Relaxed structures from a DFT study of H2Se adsorbed on α-cristobalite SiO2(101) with 4.9 single silanols per nm²

They can include metastable forms and reference structures, such as a clean host or a free molecule. Learned potentials proposed many of the starting structures, and made any amorphous part.

A slab (H18O64SeSi32), relaxed in r2SCAN+rVV10 with the first 40 atoms held:
115
Lattice="12.8567 0 0 -2.0524 12.6918 0 0 0 25" pbc="T T F"
H 7.08 2.814 5
H 3.353 5.987 5
H -0.375 9.16 5
H 8.755 12.333 5
H 1.73 0.184 5.474
H 10.859 3.357 5.474
H 7.132 6.53 5.474
H 3.405 9.703 5.474
O 5.86 1.102 6.332
O 2.133 4.275 6.332
O 11.262 7.448 6.332
O 7.535 10.621 6.332
Si 6.589 2.542 6.355
Si 2.862 5.715 6.355
Si -0.866 8.888 6.355
Si 8.264 12.061 6.355
Si 2.254 0.294 6.843
O 9.267 0.518 6.773
Si 11.383 3.467 6.843
O 5.539 3.691 6.773
Si 7.656 6.64 6.843
O 1.812 6.864 6.773
Si 3.929 9.813 6.843
O 10.941 10.037 6.773
O 0 2.816 6.898
O 9.129 5.989 6.898
O 5.402 9.162 6.898
O 1.675 12.335 6.898
Si 5.232 0.017 7.345
O 2.383 1.84 7.29
Si 1.505 3.19 7.345
O 11.512 5.013 7.29
Si 10.634 6.363 7.345
O 7.785 8.186 7.29
Si 6.907 9.536 7.345
O 4.058 11.358 7.29
O 7.806 2.577 7.414
O 4.078 5.75 7.414
O 0.351 8.923 7.414
O 9.48 12.096 7.414
Si 5.379 4.893 7.85
Si 9.107 1.719 7.852
O 10.407 2.676 7.864
O 6.68 5.85 7.863
Si 1.651 8.064 7.852
O 2.952 9.021 7.863
Si 10.779 11.237 7.853
O -0.775 12.193 7.864
O 5.222 0.655 8.829
O 1.523 3.834 8.822
O 10.652 7.007 8.823
O 6.928 10.185 8.821
O 5.208 4.315 9.349
O 1.469 7.472 9.344
O 10.581 10.659 9.348
O 8.923 1.144 9.351
O 0.055 2.187 10.246
O 5.44 8.557 10.239
Si 4.565 0.455 10.289
Si 0.842 3.603 10.261
O 9.178 5.371 10.253
Si 9.976 6.782 10.265
Si 6.247 9.959 10.26
O 1.724 11.735 10.314
O 3.578 1.686 10.631
O -0.173 4.818 10.581
O 8.966 7.998 10.591
O 5.246 11.182 10.589
Si 9.401 1.371 10.883
Si 5.674 4.563 10.88
Si 1.936 7.705 10.879
Si 11.062 10.875 10.881
O 10.866 0.758 11.147
O 3.407 7.097 11.149
O -0.333 10.247 11.12
O 9.516 2.941 11.24
O 7.133 3.935 11.173
O 5.806 6.135 11.215
O 2.054 9.277 11.214
O -1.668 12.443 11.238
O 5.756 0.483 11.387
Si 12.417 1.13 11.379
O 1.993 3.632 11.394
Si 8.686 4.316 11.386
O 11.135 6.798 11.395
Si 4.951 7.496 11.371
O 7.403 9.972 11.393
Si 1.206 10.64 11.401
Si -0.396 5.935 11.736
Si 8.729 9.115 11.742
Si 5.016 12.3 11.736
O 8.338 0.608 11.838
Si 3.337 2.816 11.775
O 4.607 3.821 11.839
O 0.877 6.929 11.827
O 9.998 10.111 11.835
O -0.202 1.794 12.847
O 5.192 8.154 12.842
O 8.925 4.973 12.858
O 1.369 11.221 12.903
H 0.685 1.697 13.218
O 3.016 2.169 13.223
H 9.835 4.938 13.185
O -0.746 5.208 13.152
H 6.105 8.129 13.161
O 8.371 8.392 13.158
H 2.266 11.355 13.231
O 4.67 11.603 13.166
H -0.317 4.367 13.341
H 8.803 7.556 13.359
H 5.075 10.754 13.371
H 6.589 2.167 13.493
H 3.771 1.869 13.758
Se 6.033 1.835 14.807
H 5.79 3.257 15.072

A slab (H18O64SeSi32), relaxed in r2SCAN+rVV10 with the first 40 atoms held:
115
Lattice="12.8567 0 0 -2.0524 12.6918 0 0 0 25" pbc="T T F"
H 7.08 2.814 5
H 3.353 5.987 5
H -0.375 9.16 5
H 8.755 12.333 5
H 1.73 0.184 5.474
H 10.859 3.357 5.474
H 7.132 6.53 5.474
H 3.405 9.703 5.474
O 5.86 1.102 6.332
O 2.133 4.275 6.332
O 11.262 7.448 6.332
O 7.535 10.621 6.332
Si 6.589 2.542 6.355
Si 2.862 5.715 6.355
Si -0.866 8.888 6.355
Si 8.264 12.061 6.355
Si 2.254 0.294 6.843
O 9.267 0.518 6.773
Si 11.383 3.467 6.843
O 5.539 3.691 6.773
Si 7.656 6.64 6.843
O 1.812 6.864 6.773
Si 3.929 9.813 6.843
O 10.941 10.037 6.773
O 0 2.816 6.898
O 9.129 5.989 6.898
O 5.402 9.162 6.898
O 1.675 12.335 6.898
Si 5.232 0.017 7.345
O 2.383 1.84 7.29
Si 1.505 3.19 7.345
O 11.512 5.013 7.29
Si 10.634 6.363 7.345
O 7.785 8.186 7.29
Si 6.907 9.536 7.345
O 4.058 11.358 7.29
O 7.806 2.577 7.414
O 4.078 5.75 7.414
O 0.351 8.923 7.414
O 9.48 12.096 7.414
Si 9.108 1.721 7.85
O 10.408 2.677 7.863
Si 5.378 4.891 7.852
O 6.679 5.849 7.863
Si 1.649 8.064 7.852
O 2.952 9.019 7.864
Si 10.781 11.238 7.852
O -0.776 12.195 7.863
O 5.248 0.658 8.823
O 1.521 3.833 8.823
O 10.664 7.015 8.818
O 6.897 10.169 8.833
O 5.195 4.299 9.343
O 1.445 7.484 9.345
O 8.938 1.15 9.352
O 10.595 10.664 9.352
O 9.162 5.386 10.22
Si 4.567 0.427 10.263
O 0.049 2.196 10.252
Si 0.846 3.607 10.265
Si 9.973 6.787 10.25
O 5.435 8.567 10.316
Si 6.238 9.972 10.293
O 1.722 11.707 10.251
O 3.556 1.647 10.583
O -0.167 4.822 10.591
O 8.97 8.01 10.569
O 5.262 11.211 10.635
Si 9.4 1.403 10.883
Si 5.66 4.537 10.877
Si 1.923 7.699 10.879
Si 11.068 10.888 10.887
O 7.132 3.932 11.148
O 3.384 7.067 11.116
O 10.856 0.773 11.184
O 9.533 2.975 11.222
O 5.777 6.109 11.209
O 2.053 9.268 11.235
O -0.324 10.275 11.151
O -1.676 12.458 11.245
O 5.718 0.452 11.397
Si 12.412 1.146 11.39
O 2.004 3.625 11.394
Si 8.676 4.336 11.362
O 11.121 6.794 11.389
Si 4.92 7.467 11.398
O 7.422 9.981 11.4
Si 1.228 10.646 11.381
Si 3.332 2.764 11.737
Si -0.408 5.939 11.741
Si 8.743 9.112 11.732
O 8.329 0.664 11.84
O 4.602 3.76 11.826
O 0.859 6.938 11.834
O 10.004 10.121 11.838
Si 5.016 12.34 11.779
O 8.917 5.021 12.823
O -0.202 1.807 12.858
O 5.074 8.043 12.903
O 1.467 11.305 12.851
H 0.705 1.762 13.192
O 2.982 2.041 13.154
H 9.825 4.977 13.155
O -0.77 5.217 13.156
H 5.967 8.196 13.23
O 8.434 8.369 13.151
H 2.35 11.2 13.228
O 4.711 11.693 13.229
H 8.742 7.462 13.257
H 3.426 1.212 13.358
H -0.338 4.38 13.361
H 8.227 11.988 13.497
H 5.475 11.475 13.792
H 8.141 10.222 14.614
Se 7.728 11.614 14.824
